Relaxed structures from a DFT study of a Si dangling bond (backed by two Si and one O) near the interface of Al2O3 on Si(001)

They can include metastable forms and reference structures, such as a clean host or a free molecule. Learned potentials proposed many of the starting structures, and made any amorphous part.

A reaction's end (Al54H5O93Si104, charge +1), relaxed in r2SCAN:
256
Lattice="10.8885 0 0 0 10.8885 0 0.0498 0.3116 31.9149" pbc="T T T"
O 4.048 7.086 0.086
Si 8.37 2.566 0.548
Si 0.25 5.291 0.5
Si 5.118 5.915 0.522
Si 6.008 10.424 0.483
Si 7.742 8.76 0.621
Si 10.695 0.416 0.684
Si 2.575 3.196 0.663
Si 3.053 8.248 0.688
Si 6.866 1.329 1.835
Si 1.391 6.959 1.783
Si 6.817 6.969 1.822
Si 1.442 1.55 1.926
Si 9.582 4.156 1.853
Si 9.492 9.682 1.881
Si 4.109 4.339 1.967
Si 4.315 9.674 1.981
Si 5.519 2.838 3.137
Si 8.221 5.586 3.139
Si 2.85 0.158 3.21
Si 0.044 8.306 3.158
Si 8.21 0.131 3.34
Si 0.021 2.85 3.301
Si 2.714 5.66 3.292
Si 5.55 8.265 3.353
Si 6.868 4.216 4.521
Si 9.568 6.952 4.545
Si 1.427 9.675 4.528
Si 4.162 1.537 4.582
Si 1.391 4.246 4.623
Si 9.577 1.498 4.662
Si 4.114 6.958 4.653
Si 6.885 9.638 4.693
Si 0.083 0.125 5.944
Si 2.78 2.877 5.947
Si 5.504 5.561 5.926
Si 5.497 0.159 5.972
Si 8.206 2.891 5.957
Si 0.031 5.611 5.954
Si 2.759 8.34 5.959
Si 8.255 8.281 5.994
Si 1.423 1.501 7.311
Si 6.862 1.521 7.331
Si 4.145 4.229 7.302
Si 9.571 4.245 7.32
Si 6.856 6.921 7.316
Si 1.409 6.968 7.317
Si 4.122 9.685 7.325
Si 9.618 9.668 7.319
Si 2.766 0.144 8.689
Si 8.248 0.147 8.666
Si 0.047 2.864 8.666
Si 5.49 2.886 8.674
Si 2.792 5.596 8.657
Si 8.22 5.589 8.692
Si 0.068 8.327 8.688
Si 5.495 8.308 8.665
Si 4.136 1.513 10.013
Si 1.421 4.233 10.007
Si 6.86 4.229 10.045
Si 4.145 6.946 10.046
Si 9.579 6.982 10.026
Si 6.88 9.67 10.016
Si 9.584 1.507 10.064
Si 1.405 9.679 10.071
Si 5.536 0.181 11.342
Si 0.061 5.617 11.342
Si 2.764 2.85 11.363
Si 8.187 2.855 11.416
Si 5.549 5.616 11.414
Si 2.771 8.301 11.401
Si 8.227 8.323 11.413
Si 0.042 0.143 11.452
Si 4.184 4.179 12.669
Si 9.556 4.29 12.674
Si 4.189 9.7 12.652
Si 1.421 1.521 12.785
Si 6.845 1.48 12.821
Si 1.388 6.941 12.76
Si 6.914 6.972 12.828
Si 9.534 9.684 12.828
Si 10.856 2.941 14.025
Si 2.831 5.517 13.97
Si 5.539 8.436 14.074
Si 2.87 11.003 14.053
Si 5.468 2.865 14.151
Si 8.296 5.577 14.19
Si 10.887 8.288 14.152
Si 8.16 11.025 14.26
Si 4.149 6.982 15.215
Si 1.447 4.202 15.326
Si 1.456 9.675 15.362
Si 9.528 1.64 15.49
Si 6.888 4.176 15.511
Si 4.107 1.498 15.556
Si 9.59 6.953 15.659
Si 6.759 9.687 15.711
Si 0.49 0.611 16.408
Si 5.727 5.907 16.538
Si 2.159 2.316 16.562
Si 2.688 8.132 16.604
Si 0.519 5.822 16.704
Si 8.028 2.712 17.028
Si 7.95 8.087 17.012
Si 5.602 0.466 17.087
O 1.586 7.014 17.165
O 6.807 6.893 17.329
O 6.992 1.403 17.508
H 4.802 5.302 17.56
H 0.168 0.355 17.845
O 3.622 8.695 17.787
O 0.413 5.054 18.147
O 2.159 2.418 18.23
O 8.507 8.743 18.37
O 8.422 3.321 18.456
O 5.188 0.448 18.735
H 5.018 4.879 18.795
Al 0.971 3.672 19.241
Al 1.605 0.901 19.261
O 1.533 10.07 19.298
Al 7.037 0.913 19.396
Al 3.696 8.316 19.461
O 8.791 0.605 19.601
O 2.417 4.72 19.627
O 0.333 2.072 19.71
Al 1.114 6.113 19.672
O 5.405 7.64 19.703
O 5.212 4.891 19.766
O 7.922 5.548 19.858
Al 8.65 9.595 19.911
O 10.679 7.285 20.028
O 2.236 7.503 20.009
Al 7.837 3.72 20.143
Al 6.343 6.243 20.132
O 6.615 2.381 20.25
O 6.931 10.17 20.274
Al 4.392 0.317 20.4
Al 0.858 8.825 20.357
O 2.85 1.142 20.525
O 0.091 4.804 20.481
Al 9.863 1.52 20.661
Al 3.74 4.49 20.698
Al 9.209 6.53 20.703
O 4.236 9.503 20.66
O 10.163 9.657 20.807
Al 5.938 8.859 20.936
O 8.105 8.027 21.049
O 9.155 3.074 21.207
O 4.153 3.071 21.625
O 5.299 0.76 21.861
O 6.138 6.487 21.855
Al 2.697 2.051 22.043
O 6.973 4.035 22.038
O 10.617 0.902 22.102
Al 5.888 2.52 22.058
O 1.53 3.388 22.134
Al 10.566 4.375 22.148
O 3.419 5.572 22.082
O 1.371 9.235 22.129
O 9.115 5.621 22.251
Al 10.609 10.002 22.536
O 6.197 9.142 22.691
Al 4.708 6.477 22.844
Al 8.203 8.392 22.843
O 7.42 1.662 22.885
Al 6.698 10.94 22.888
Al 8.387 3.11 22.985
Al 2.178 4.741 23.05
Al 7.259 5.53 23.114
O 0.722 5.665 23.071
O 9.994 8.289 23.177
O 8.35 10.171 23.226
O 3.995 7.971 23.281
O 2.086 1.101 23.376
Al 2.438 8.781 23.412
O 10.142 3.133 23.497
Al 0.299 1.656 23.697
O 7.647 7.132 23.949
O 5.321 2.717 23.955
Al 10.9 7.01 23.992
O 5.497 5.536 24.064
O 7.984 4.311 24.317
Al 4.988 9.214 24.262
O 10.69 10.799 24.289
O 2.974 4.038 24.415
O 5.792 10.838 24.484
O 1.476 7.876 24.601
O 3.251 9.891 24.57
Al 4.737 4.16 24.732
Al 9.066 10.447 24.848
Al 2.218 0.465 25.116
Al 5.116 1.421 25.095
O 1.019 1.983 25.444
O 10.246 6.154 25.38
Al 8.873 5.046 25.611
Al 7.37 7.652 25.641
O 5.689 8.295 25.631
O 3.487 1.596 25.726
O 8.521 9.017 25.709
Al 2.294 3.155 25.913
O 8.535 0.601 26.173
Al 1.96 8.383 26.267
O 7.698 6.071 26.435
O 1.49 10.18 26.421
O 4.448 4.304 26.499
O 1.84 4.926 26.495
O 5.889 2.015 26.574
O 9.872 4.202 26.822
O 3.452 7.417 26.764
Al 0.275 5.705 26.938
Al 3.367 5.678 27.093
Al 7.357 1.353 27.196
O 0.775 7.481 27.219
Al 5.174 8.089 27.417
Al 8.211 9.717 27.38
Al 4.705 2.831 27.688
O 7.226 8.255 27.682
Al 0.416 10.846 27.711
O 2.696 2.894 27.781
O 9.94 9.698 27.929
Al 9.677 2.953 28.007
O 7.965 2.627 28.191
O 5.626 6.506 28.243
Al 7.596 6.553 28.168
O 7.044 10.859 28.216
O 10.603 1.485 28.342
O 4.667 9.408 28.367
O 9.42 6.851 28.521
Al 10.613 8.109 28.508
O 0.522 5.186 28.692
O 4.408 1.323 28.762
O 3.297 5.261 28.876
O 1.783 10.905 28.918
Al 2.68 1.511 28.967
O 5.583 3.749 28.959
Al 1.898 4.167 29.005
Al 5.438 10.729 29.121
O 7.946 5.193 29.288
Al 4.993 5.376 29.424
Al 7.265 3.61 29.538
Al 9.799 5.378 29.622
O 9.909 3.489 29.692
O 1.63 2.632 29.947
O 0.538 8.552 29.906
Al 10.822 2.028 30.196
Al 1.388 9.913 30.372
O 5.703 10.914 30.829
O 0.376 0.386 31.032
O 5.545 5.543 31.027
H 8.214 8.7 31.149
O 7.534 3.139 31.155
O 10.289 6.009 31.154
H 3.462 2.9 31.504
O 2.644 9.601 31.462
O 9.781 1.958 31.879
O 1.526 4.569 31.887

A reaction's end (Al54H5O93Si104, charge +1), relaxed in HSE06:
256
Lattice="10.8885 0 0 0 10.8885 0 0.0498 0.3116 31.9149" pbc="T T T"
O 1.428 4.232 0.081
O 4.012 7.089 0.133
Si 0.221 5.291 0.542
Si 5.091 5.924 0.538
Si 5.993 10.426 0.504
Si 8.364 2.58 0.555
Si 10.685 0.453 0.687
Si 2.542 3.183 0.725
Si 3.021 8.248 0.733
Si 7.722 8.766 0.665
Si 6.856 1.338 1.843
Si 1.365 6.957 1.824
Si 9.545 4.168 1.888
Si 6.784 6.977 1.854
Si 9.482 9.706 1.894
Si 1.411 1.552 1.985
Si 4.096 4.342 1.99
Si 4.295 9.68 2.006
Si 2.829 0.156 3.244
Si 5.505 2.839 3.154
Si 8.186 5.594 3.172
Si 0.02 8.319 3.18
Si 10.876 2.863 3.336
Si 2.697 5.66 3.318
Si 8.193 0.143 3.353
Si 5.526 8.274 3.381
Si 6.84 4.218 4.548
Si 4.145 1.542 4.602
Si 1.37 4.252 4.649
Si 9.542 6.963 4.565
Si 1.405 9.675 4.556
Si 9.548 1.506 4.69
Si 4.09 6.964 4.677
Si 6.868 9.649 4.708
Si 5.476 5.565 5.947
Si 0.058 0.131 5.963
Si 5.478 0.164 5.989
Si 2.758 2.879 5.966
Si 8.178 2.896 5.982
Si 10.897 5.62 5.972
Si 2.734 8.341 5.983
Si 8.233 8.29 6.014
Si 1.401 1.503 7.327
Si 4.116 4.235 7.323
Si 9.548 4.25 7.337
Si 6.834 6.924 7.328
Si 1.384 6.972 7.34
Si 4.102 9.688 7.339
Si 9.596 9.674 7.339
Si 6.837 1.526 7.353
Si 2.744 0.144 8.7
Si 8.226 0.153 8.684
Si 0.023 2.866 8.678
Si 5.465 2.893 8.688
Si 2.759 5.597 8.679
Si 8.198 5.596 8.704
Si 0.046 8.333 8.707
Si 5.473 8.307 8.674
Si 4.106 1.52 10.018
Si 1.383 4.235 10.028
Si 9.556 6.987 10.04
Si 6.859 9.667 10.021
Si 9.566 1.512 10.08
Si 6.838 4.235 10.054
Si 4.123 6.947 10.056
Si 1.388 9.681 10.088
Si 5.508 0.18 11.33
Si 2.728 2.847 11.372
Si 8.166 2.866 11.425
Si 0.021 5.62 11.367
Si 5.525 5.616 11.423
Si 2.753 8.296 11.412
Si 8.209 8.329 11.423
Si 0.025 0.145 11.466
Si 4.168 9.71 12.65
Si 4.155 4.174 12.667
Si 9.51 4.299 12.715
Si 1.392 1.527 12.805
Si 6.832 1.466 12.797
Si 1.372 6.932 12.771
Si 6.882 6.983 12.828
Si 9.524 9.68 12.839
Si 10.833 2.954 14.049
Si 2.798 5.488 13.985
Si 5.413 2.809 14.117
Si 5.543 8.471 14.065
Si 2.845 10.998 14.057
Si 8.151 0.151 14.248
Si 8.255 5.629 14.232
Si 10.878 8.276 14.161
Si 4.076 7.053 15.144
Si 6.921 4.044 15.426
Si 1.427 4.186 15.369
Si 1.421 9.692 15.368
Si 9.504 1.647 15.497
Si 4.09 1.463 15.569
Si 9.604 6.955 15.695
Si 6.772 9.714 15.7
Si 0.454 0.611 16.417
H 5.883 4.758 16.389
Si 2.15 2.284 16.578
Si 2.646 8.156 16.605
Si 0.517 5.802 16.764
Si 5.445 6.28 16.813
Si 8.004 8.159 17.003
Si 5.6 0.439 17.104
Si 7.995 2.675 17.06
O 1.571 7.017 17.125
O 6.846 6.961 17.227
O 6.983 1.369 17.517
H 0.119 0.31 17.836
O 3.655 8.613 17.77
H 4.745 5.69 17.961
O 2.19 2.355 18.234
O 0.447 5.043 18.207
O 8.535 8.783 18.377
O 8.302 3.365 18.452
O 5.194 0.379 18.728
Al 1.624 0.852 19.301
Al 1.059 3.628 19.268
O 1.53 10.025 19.262
Al 7.032 0.88 19.434
Al 3.749 8.25 19.463
O 8.79 0.611 19.611
O 2.494 4.667 19.619
O 5.462 7.601 19.62
O 0.348 2.044 19.68
O 5.386 4.723 19.801
Al 1.163 6.046 19.771
O 7.926 5.607 19.869
Al 8.662 9.631 19.939
O 2.256 7.472 19.991
Al 6.268 6.137 20.104
O 10.701 7.209 20.097
Al 7.673 3.769 20.154
O 6.593 2.312 20.3
O 6.922 10.152 20.295
Al 4.442 0.21 20.423
Al 0.876 8.787 20.357
O 2.901 1.053 20.518
Al 9.846 1.588 20.643
Al 3.903 4.429 20.598
O 0.258 4.681 20.569
Al 9.141 6.619 20.721
O 4.303 9.4 20.681
O 10.193 9.634 20.797
Al 6.044 8.718 20.976
O 8.098 8.103 21.085
O 9.085 3.118 21.159
O 4.149 3.029 21.632
O 6.124 6.613 21.821
O 5.264 0.728 21.905
O 10.64 0.921 22.044
O 6.946 4.059 22.047
O 3.429 5.499 22.023
Al 2.81 1.923 22.066
Al 5.869 2.5 22.068
O 1.394 9.207 22.111
Al 10.472 4.43 22.164
O 9.105 5.676 22.24
O 1.535 3.141 22.363
Al 10.655 10.028 22.523
O 6.236 9.141 22.734
Al 4.67 6.465 22.787
O 7.384 1.672 22.897
Al 8.22 8.441 22.898
Al 6.688 10.933 22.917
Al 8.345 3.121 22.97
Al 2.193 4.65 22.995
O 0.742 5.613 23.057
Al 7.24 5.569 23.12
O 10.012 8.3 23.176
O 8.37 10.217 23.245
O 2.179 0.906 23.335
O 3.998 7.969 23.264
O 10.088 3.155 23.441
Al 2.442 8.773 23.417
Al 0.433 1.784 23.532
O 5.312 2.725 23.967
O 5.506 5.556 24.005
Al 10.921 6.994 23.959
O 7.671 7.146 23.964
O 10.753 10.826 24.244
O 7.979 4.343 24.308
Al 4.993 9.184 24.283
O 3.008 4.126 24.439
O 5.752 10.83 24.495
O 1.48 7.849 24.581
Al 4.768 4.191 24.721
O 3.225 9.776 24.702
Al 9.142 10.482 24.841
Al 2.174 0.446 25.094
Al 5.101 1.422 25.097
O 1.064 2.05 25.303
O 10.278 6.145 25.36
Al 8.89 5.06 25.598
O 5.719 8.289 25.644
O 3.471 1.576 25.694
Al 7.409 7.679 25.658
O 8.563 9.044 25.689
Al 2.342 3.15 25.864
O 8.553 0.596 26.188
Al 2.008 8.429 26.215
O 7.738 6.093 26.441
O 1.464 10.218 26.441
O 4.507 4.335 26.491
O 5.892 2.013 26.573
O 1.866 4.896 26.578
O 9.885 4.219 26.815
O 3.481 7.431 26.759
Al 0.293 5.736 26.927
Al 3.412 5.698 27.071
Al 7.368 1.364 27.194
O 0.81 7.512 27.188
Al 5.202 8.107 27.42
Al 8.24 9.754 27.354
O 2.762 2.879 27.733
Al 4.746 2.86 27.692
O 7.268 8.28 27.659
Al 0.429 10.857 27.75
O 9.952 9.722 27.937
Al 9.688 2.978 28.003
O 7.979 2.644 28.183
Al 7.632 6.581 28.167
O 7.068 10.878 28.225
O 10.634 1.519 28.335
O 5.672 6.54 28.262
O 4.707 9.42 28.382
O 9.45 6.882 28.531
Al 10.647 8.134 28.48
O 0.526 5.222 28.687
O 4.448 1.349 28.787
Al 1.923 4.192 28.843
O 3.337 5.272 28.845
O 1.81 10.946 28.945
Al 2.72 1.542 28.958
O 5.622 3.777 28.963
Al 5.469 10.745 29.131
O 7.977 5.222 29.292
Al 5.02 5.399 29.42
Al 7.305 3.636 29.537
Al 9.827 5.408 29.624
O 9.915 3.51 29.688
O 1.663 2.703 29.884
O 0.558 8.608 29.876
Al 10.872 2.08 30.178
Al 1.401 9.952 30.387
O 5.709 10.905 30.85
O 0.402 0.448 31.045
O 5.519 5.571 31.041
O 7.54 3.169 31.163
O 10.296 6.008 31.176
H 8.198 8.695 31.202
O 2.598 9.609 31.527
H 3.393 2.857 31.562
O 9.785 1.995 31.897
